Relaxed structures from a DFT study of these cases:
- a C dangling bond (backed by three Si) with added OH near the interface of SiO2 on the polar faces of 4H-SiC
- a C dangling bond (backed by three Si) near the interface of SiO2 on the polar faces of 4H-SiC

They can include metastable forms and reference structures, such as a clean host or a free molecule. Learned potentials proposed many of the starting structures, and made any amorphous part.

A periodic cell (C91H8O64Si120), relaxed in r2SCAN:
283
Lattice="11.0972 0 0 -0.4268 11.089 0 -0.8096 0.6209 25.9901" pbc="T T T"
C 4.061 4.651 0.494
C 4.939 1.643 0.649
C 3.164 7.642 0.605
C 10.851 0.129 0.748
C 7.955 1.06 0.741
C 0.979 5.306 0.725
C 6.165 6.88 0.699
C 8.284 9.053 0.692
C 2.308 10.573 0.739
C 1.886 2.394 0.755
C 10.008 3.069 0.788
C 7.031 3.906 0.776
C 9.196 6.089 0.812
C 0.185 8.301 0.843
C 5.3 9.83 0.782
Si 3.628 2.911 1.225
Si 2.756 5.87 1.16
Si 5.738 5.147 1.288
Si 7.859 7.342 1.343
Si 4.875 8.099 1.323
Si 7.03 10.34 1.269
Si 1.458 0.673 1.371
Si 6.593 2.192 1.355
Si 0.606 3.587 1.383
Si 8.736 4.335 1.382
Si 1.913 8.837 1.363
Si 9.977 9.534 1.399
Si 4.027 11.055 1.354
Si 9.632 1.378 1.489
Si -0.216 6.579 1.46
C 2.752 5.858 3.121
C 6.594 2.166 3.239
C 3.621 2.911 3.158
C 5.728 5.126 3.191
C 7.88 7.335 3.228
C 4.877 8.084 3.212
C 1.91 8.82 3.244
C 7.034 10.325 3.19
C 4.032 11.048 3.237
C 1.468 0.68 3.255
C 9.601 1.401 3.327
C 0.618 3.62 3.262
C 8.736 4.375 3.257
C -0.217 6.583 3.304
C 9.999 9.54 3.273
Si 5.309 3.401 3.841
Si 2.342 4.138 3.818
Si 4.449 6.354 3.821
Si 6.592 8.583 3.833
Si 6.168 0.442 3.859
Si 3.184 1.191 3.853
Si 0.21 1.906 3.919
Si 8.299 2.647 3.887
Si 10.445 4.853 3.897
Si 7.438 5.609 3.851
Si 1.503 7.084 3.857
Si 9.582 7.818 3.893
Si 3.612 9.32 3.87
Si 0.621 10.042 3.885
Si 8.723 10.768 3.904
C 5.313 3.391 5.743
C 2.344 4.135 5.733
C 7.443 5.606 5.744
C 4.455 6.353 5.728
C 6.591 8.575 5.735
C 6.17 0.427 5.753
C 3.184 1.183 5.759
C 0.201 1.906 5.795
C 8.298 2.643 5.769
C 10.443 4.858 5.774
C 1.496 7.083 5.752
C 9.586 7.817 5.774
C 3.611 9.314 5.763
C 0.623 10.04 5.779
C 8.723 10.767 5.783
Si 1.483 0.679 6.406
Si 9.579 1.406 6.39
Si 6.586 2.148 6.378
Si 3.613 2.903 6.387
Si 0.641 3.637 6.384
Si 8.727 4.371 6.376
Si 5.73 5.121 6.362
Si 2.765 5.853 6.385
Si -0.215 6.587 6.376
Si 7.865 7.337 6.366
Si 4.886 8.076 6.374
Si 1.91 8.808 6.394
Si 10.011 9.543 6.403
Si 7.014 10.287 6.398
Si 4.038 11.037 6.393
C 5.728 5.12 8.247
C 7.863 7.34 8.242
C 1.48 0.679 8.296
C 9.578 1.4 8.262
C 6.583 2.135 8.262
C 3.615 2.894 8.288
C 0.645 3.636 8.263
C 8.731 4.366 8.253
C 2.761 5.849 8.284
C -0.212 6.59 8.252
C 4.888 8.072 8.269
C 1.908 8.805 8.284
C 10.012 9.544 8.287
C 7.015 10.288 8.29
C 4.036 11.029 8.29
Si 6.993 3.866 8.845
Si 9.163 6.122 8.835
Si 7.875 0.926 8.921
Si 4.884 1.66 8.944
Si 1.911 2.409 8.93
Si 10.04 3.115 8.858
Si 4.035 4.616 8.923
Si 1.054 5.354 8.917
Si 6.165 6.838 8.895
Si 3.19 7.573 8.922
Si 0.199 8.309 8.908
Si 8.297 9.053 8.91
Si 5.31 9.791 8.927
Si 2.333 10.531 8.921
Si -0.663 11.274 8.915
C 10.051 3.1 10.72
C 6.985 3.853 10.696
C 9.162 6.123 10.684
C 7.879 0.927 10.833
C 1.908 2.414 10.836
C 4.039 4.614 10.831
C 1.052 5.348 10.827
C 6.167 6.834 10.793
C 3.194 7.572 10.828
C 0.194 8.3 10.799
C 8.297 9.049 10.805
C 5.31 9.788 10.832
C 2.327 10.529 10.809
C -0.668 11.279 10.807
C 4.881 1.655 10.873
Si 8.732 4.359 11.116
Si 1.473 0.68 11.419
Si 5.772 5.097 11.401
Si -0.257 6.565 11.409
Si 7.883 7.303 11.4
Si 1.898 8.803 11.429
Si 10.014 9.547 11.408
Si 9.587 1.429 11.464
Si 6.606 2.167 11.461
Si 3.602 2.905 11.508
Si 0.604 3.626 11.465
Si 2.765 5.848 11.465
Si 4.902 8.064 11.473
Si 7.022 10.283 11.45
Si 4.022 11.002 11.487
C 8.738 4.339 12.84
C 1.477 0.678 13.276
C 5.815 5.081 13.283
C -0.285 6.535 13.311
C 7.901 7.272 13.297
C 1.879 8.797 13.303
C 10.016 9.559 13.279
C 7.023 10.278 13.339
C 9.584 1.452 13.446
C 6.62 2.175 13.396
C 0.564 3.627 13.418
C 2.783 5.86 13.371
C 4.92 8.054 13.417
C 4.019 10.98 13.408
C 3.583 2.921 13.47
Si 7.636 5.439 13.815
Si 8.355 2.88 13.899
Si 10.195 4.794 13.867
Si 4.554 6.298 13.938
Si 1.421 7.074 13.91
Si 9.597 7.816 13.863
Si 0.619 10.046 13.896
Si 8.729 10.776 13.95
Si 6.169 0.423 13.972
Si 3.164 1.147 13.972
Si 0.226 1.875 14.004
Si 5.347 3.411 13.975
Si 6.662 8.526 13.978
Si 3.557 9.215 14.044
Si 2.246 4.194 14.05
C 8.719 4.408 15.166
H 1.26 7.15 15.357
O 9.539 7.944 15.495
O 0.672 10.211 15.543
O 6.056 0.405 15.587
O 2.96 1.026 15.604
O 5.508 3.618 15.608
O 4.787 6.158 15.569
O 6.987 8.558 15.612
O 8.732 10.512 15.584
O 0.432 1.66 15.666
O 1.989 4.473 15.667
O 3.331 8.931 15.661
Si 1.533 0.543 16.232
Si 8.485 9 16.152
H 8.7 4.448 16.252
Si 5.179 4.906 16.536
Si 6.222 0.713 17.149
H 10.397 1.736 17.09
Si 2.39 5.117 17.107
O 2.434 6.734 17.107
Si 3.082 8.226 17.118
O 7.444 1.753 17.311
O 3.871 4.556 17.419
O 4.882 1.416 17.743
O 6.266 5.268 17.67
O 8.749 8.93 17.72
O 4.545 8.148 17.791
O 1.222 11.493 17.83
O 10.012 1.497 17.945
O 6.084 10.373 17.87
O 2.096 9.092 18.065
O 1.485 4.551 18.324
Si 8.601 2.112 18.383
O 8.707 3.733 18.524
Si 5.577 9.038 18.645
O 8.934 6.438 18.703
Si 1.47 10.307 18.935
Si 8.389 7.949 18.951
Si 4.542 2.18 19.134
O 6.777 8.043 19.071
O 2.971 2.544 19.233
Si 5.867 5.012 19.263
O 5.463 3.457 19.407
Si 8.686 5.035 19.492
Si 1.866 3.642 19.628
O 0.049 9.989 19.623
H 4.82 5.909 19.741
O 8.157 1.39 19.765
O 4.835 9.531 19.98
O 7.212 5.191 20.147
O 0.503 2.947 20.166
O 2.484 10.646 20.173
O 4.952 1.138 20.291
O 9.068 8.526 20.287
O 9.781 4.817 20.653
Si 4.037 10.74 20.67
Si -0.99 9.645 20.811
O 2.448 4.552 20.863
Si 8.661 1.103 21.269
Si -0.529 3.543 21.281
O 9.249 10.925 21.309
O 9.513 2.413 21.718
O 1.045 6.594 21.667
O -0.165 8.985 22.045
Si 1.656 5.163 22.144
O 7.335 0.87 22.191
O 4.489 10.643 22.222
O 0.407 4.147 22.48
Si 0.285 7.586 22.698
Si 5.596 11.505 23.051
O 10.036 6.803 23.211
O 2.542 5.408 23.472
O 5.219 1.583 23.789
O 1.358 7.792 23.885
O 8.796 4.511 24.12
O 9.727 2.093 24.32
O 4.218 3.726 24.271
O 5.05 6.056 24.287
O 4 8.314 24.296
O 6.72 8.265 24.292
O 2.304 10.129 24.292
O 8.637 10.495 24.278
O 6.095 10.65 24.319
O -0.006 11.42 24.26
O 2.652 1.614 24.371
Si 9.631 5.883 24.468
Si 3.689 5.184 24.595
Si 2.461 8.588 24.734
Si 4.109 2.218 24.751
Si 5.338 7.561 24.821
Si 7.301 9.725 24.829
Si 1.474 11.362 24.876
Si 9.623 11.68 24.861
H 9.818 8.456 25.019
Si 8.764 3.161 25.055
O 7.412 2.178 25.333
O -0.064 5.636 25.287
O 8.646 6.841 25.356
O -0.541 8.962 25.384
H 0.99 3.027 25.65
H 6.244 4.507 25.671
H 4.458 10.46 25.68

A periodic cell (C91H8O64Si120), relaxed in HSE06:
283
Lattice="11.0972 0 0 -0.4268 11.089 0 -0.8096 0.6209 25.9901" pbc="T T T"
C 4.05 4.657 0.506
C 3.152 7.651 0.62
C 4.934 1.651 0.667
C 0.962 5.325 0.738
C 6.154 6.886 0.719
C 8.27 9.061 0.719
C 10.842 0.152 0.779
C 7.951 1.077 0.754
C 1.879 2.407 0.775
C 10 3.083 0.81
C 7.023 3.915 0.797
C 9.178 6.091 0.819
C 0.185 8.314 0.833
C 5.297 9.841 0.793
C 2.306 10.587 0.766
Si 3.624 2.92 1.242
Si 2.743 5.878 1.174
Si 5.727 5.153 1.303
Si 4.864 8.107 1.335
Si 7.023 10.355 1.287
Si 1.455 0.689 1.396
Si 6.587 2.202 1.377
Si 0.598 3.605 1.401
Si 8.726 4.347 1.411
Si 7.85 7.345 1.363
Si 1.904 8.851 1.381
Si 9.974 9.54 1.397
Si 4.026 11.065 1.373
Si 9.623 1.397 1.514
Si -0.237 6.596 1.468
C 2.746 5.863 3.13
C 3.616 2.918 3.17
C 5.721 5.131 3.204
C 7.873 7.339 3.244
C 4.872 8.092 3.222
C 7.03 10.333 3.202
C 1.465 0.687 3.273
C 9.597 1.408 3.346
C 6.588 2.173 3.256
C 0.613 3.627 3.277
C 8.729 4.377 3.28
C -0.226 6.587 3.314
C 1.909 8.825 3.259
C 10.002 9.539 3.272
C 4.03 11.054 3.252
Si 2.338 4.145 3.828
Si 4.443 6.361 3.829
Si 6.586 8.59 3.841
Si 6.165 0.448 3.872
Si 3.182 1.198 3.866
Si 0.207 1.913 3.932
Si 8.293 2.652 3.904
Si 5.303 3.408 3.854
Si 10.44 4.859 3.908
Si 7.431 5.614 3.864
Si 1.496 7.088 3.863
Si 9.578 7.821 3.9
Si 3.609 9.326 3.881
Si 0.62 10.046 3.894
Si 8.722 10.77 3.909
C 2.341 4.14 5.738
C 4.45 6.359 5.732
C 6.587 8.58 5.739
C 6.167 0.431 5.761
C 3.182 1.188 5.766
C 0.198 1.911 5.803
C 8.294 2.646 5.78
C 5.309 3.396 5.751
C 10.439 4.862 5.782
C 7.438 5.611 5.753
C 1.492 7.087 5.755
C 9.582 7.822 5.779
C 3.607 9.319 5.77
C 0.619 10.044 5.784
C 8.721 10.768 5.785
Si 1.48 0.683 6.41
Si 9.576 1.409 6.392
Si 6.582 2.152 6.383
Si 3.61 2.907 6.392
Si 0.638 3.642 6.387
Si 8.724 4.375 6.38
Si 5.725 5.126 6.365
Si 2.761 5.857 6.388
Si -0.218 6.592 6.377
Si 7.861 7.342 6.367
Si 4.883 8.081 6.377
Si 1.907 8.812 6.396
Si 10.008 9.546 6.406
Si 7.012 10.291 6.401
Si 4.035 11.041 6.398
C 5.724 5.124 8.246
C 7.86 7.345 8.24
C 1.478 0.682 8.297
C 9.575 1.402 8.261
C 6.579 2.137 8.263
C 3.612 2.897 8.289
C 0.644 3.639 8.262
C 8.729 4.369 8.255
C 2.758 5.853 8.283
C -0.213 6.593 8.25
C 4.886 8.075 8.269
C 1.906 8.808 8.283
C 10.01 9.547 8.287
C 7.013 10.291 8.29
C 4.033 11.033 8.291
Si 6.989 3.869 8.838
Si 9.161 6.126 8.827
Si 7.873 0.929 8.919
Si 4.881 1.663 8.944
Si 1.909 2.412 8.928
Si 10.039 3.116 8.852
Si 4.032 4.619 8.921
Si 1.052 5.357 8.914
Si 6.163 6.842 8.892
Si 3.188 7.576 8.919
Si 0.197 8.312 8.904
Si 8.295 9.057 8.906
Si 5.307 9.795 8.925
Si 2.331 10.534 8.919
Si -0.666 11.277 8.912
C 10.052 3.099 10.71
C 6.981 3.854 10.687
C 9.162 6.127 10.673
C 7.877 0.929 10.827
C 1.907 2.417 10.831
C 4.037 4.616 10.824
C 1.052 5.349 10.82
C 6.165 6.837 10.785
C 3.193 7.574 10.821
C 0.193 8.302 10.792
C 8.295 9.052 10.797
C 5.308 9.791 10.826
C 2.326 10.531 10.804
C -0.669 11.281 10.8
C 4.879 1.657 10.869
Si 8.731 4.36 11.092
Si 1.471 0.682 11.408
Si 5.771 5.099 11.389
Si -0.258 6.567 11.396
Si 7.882 7.305 11.387
Si 1.897 8.805 11.419
Si 10.012 9.549 11.396
Si 7.02 10.285 11.44
Si 9.586 1.431 11.457
Si 6.605 2.17 11.452
Si 3.6 2.907 11.501
Si 0.602 3.627 11.457
Si 2.764 5.85 11.454
Si 4.901 8.066 11.465
Si 4.021 11.004 11.48
C 8.738 4.339 12.815
C 1.476 0.68 13.263
C 5.818 5.083 13.267
C -0.285 6.532 13.294
C 7.901 7.27 13.279
C 1.878 8.798 13.291
C 10.016 9.559 13.263
C 7.021 10.28 13.326
C 9.582 1.453 13.433
C 6.62 2.178 13.382
C 0.562 3.627 13.406
C 2.784 5.861 13.356
C 4.92 8.056 13.403
C 4.018 10.981 13.4
C 3.582 2.924 13.459
Si 10.193 4.794 13.842
Si 7.638 5.437 13.79
Si 9.597 7.814 13.841
Si 8.355 2.883 13.874
Si 4.555 6.299 13.92
Si 1.421 7.073 13.892
Si 0.618 10.047 13.879
Si 8.729 10.773 13.932
Si 6.169 0.427 13.961
Si 3.161 1.148 13.96
Si 0.225 1.874 13.991
Si 5.348 3.416 13.958
Si 2.245 4.197 14.035
Si 6.665 8.526 13.957
Si 3.556 9.214 14.033
C 8.72 4.409 15.131
H 1.26 7.144 15.339
O 4.793 6.159 15.548
O 9.542 7.937 15.47
O 0.67 10.212 15.522
O 6.064 0.418 15.575
O 2.952 1.026 15.588
O 0.431 1.656 15.65
O 5.511 3.626 15.587
O 1.988 4.481 15.649
O 6.993 8.553 15.586
O 3.329 8.929 15.649
O 8.735 10.501 15.562
Si 8.488 8.99 16.125
Si 1.529 0.539 16.215
H 8.703 4.449 16.216
Si 5.18 4.91 16.515
Si 6.222 0.718 17.138
H 10.399 1.757 17.067
Si 2.393 5.126 17.086
O 2.435 6.74 17.083
Si 3.077 8.232 17.107
O 7.45 1.745 17.313
O 3.872 4.564 17.395
O 4.889 1.425 17.734
O 6.261 5.265 17.654
O 8.749 8.912 17.692
O 4.532 8.166 17.793
O 1.22 11.477 17.813
O 10.02 1.522 17.922
O 6.072 10.376 17.857
O 2.082 9.084 18.055
O 1.497 4.566 18.309
Si 8.608 2.117 18.372
O 8.699 3.738 18.512
Si 5.576 9.046 18.64
O 8.931 6.436 18.705
Si 8.388 7.949 18.934
Si 1.474 10.303 18.928
Si 4.539 2.186 19.123
O 6.779 8.051 19.052
O 2.972 2.554 19.218
Si 5.86 5.013 19.245
O 5.456 3.461 19.397
Si 8.678 5.032 19.486
Si 1.874 3.659 19.612
O 0.064 9.997 19.641
H 4.816 5.913 19.723
O 8.187 1.392 19.757
O 4.858 9.541 19.984
O 0.51 2.966 20.14
O 7.203 5.19 20.131
O 2.504 10.637 20.154
O 4.945 1.146 20.28
O 9.07 8.536 20.259
O 9.766 4.799 20.648
Si 4.05 10.746 20.665
O 2.454 4.563 20.849
Si -0.988 9.636 20.811
Si 8.679 1.103 21.261
Si -0.518 3.54 21.265
O 9.244 10.908 21.319
O 9.55 2.394 21.711
O 1.034 6.579 21.672
O -0.185 8.96 22.049
Si 1.661 5.155 22.137
O 7.348 0.899 22.181
O 4.515 10.663 22.216
O 0.422 4.129 22.461
Si 0.277 7.567 22.71
Si 5.617 11.525 23.048
O 10.033 6.785 23.223
O 2.541 5.384 23.471
O 5.218 1.571 23.813
O 1.392 7.788 23.853
O 8.809 4.51 24.133
O 9.686 2.09 24.328
O 4.226 3.727 24.291
O 5.027 6.07 24.302
O 3.995 8.338 24.328
O 6.698 8.277 24.315
O 2.287 10.137 24.311
O 6.172 10.688 24.304
O -0.017 11.419 24.319
O 2.651 1.617 24.394
O 8.723 10.414 24.375
Si 9.603 5.91 24.498
Si 3.68 5.181 24.605
Si 2.447 8.595 24.746
Si 4.11 2.22 24.769
Si 5.321 7.567 24.845
Si 10.044 0.629 24.909
H 9.957 9.229 24.903
Si 7.305 9.71 24.862
Si 1.476 11.37 24.91
Si 8.75 3.18 25.078
O -0.097 5.666 25.324
O 7.405 2.194 25.371
O 8.549 6.779 25.377
O -0.432 8.801 25.403
H 0.986 3.036 25.671
H 6.241 4.517 25.693
H 4.458 10.473 25.69
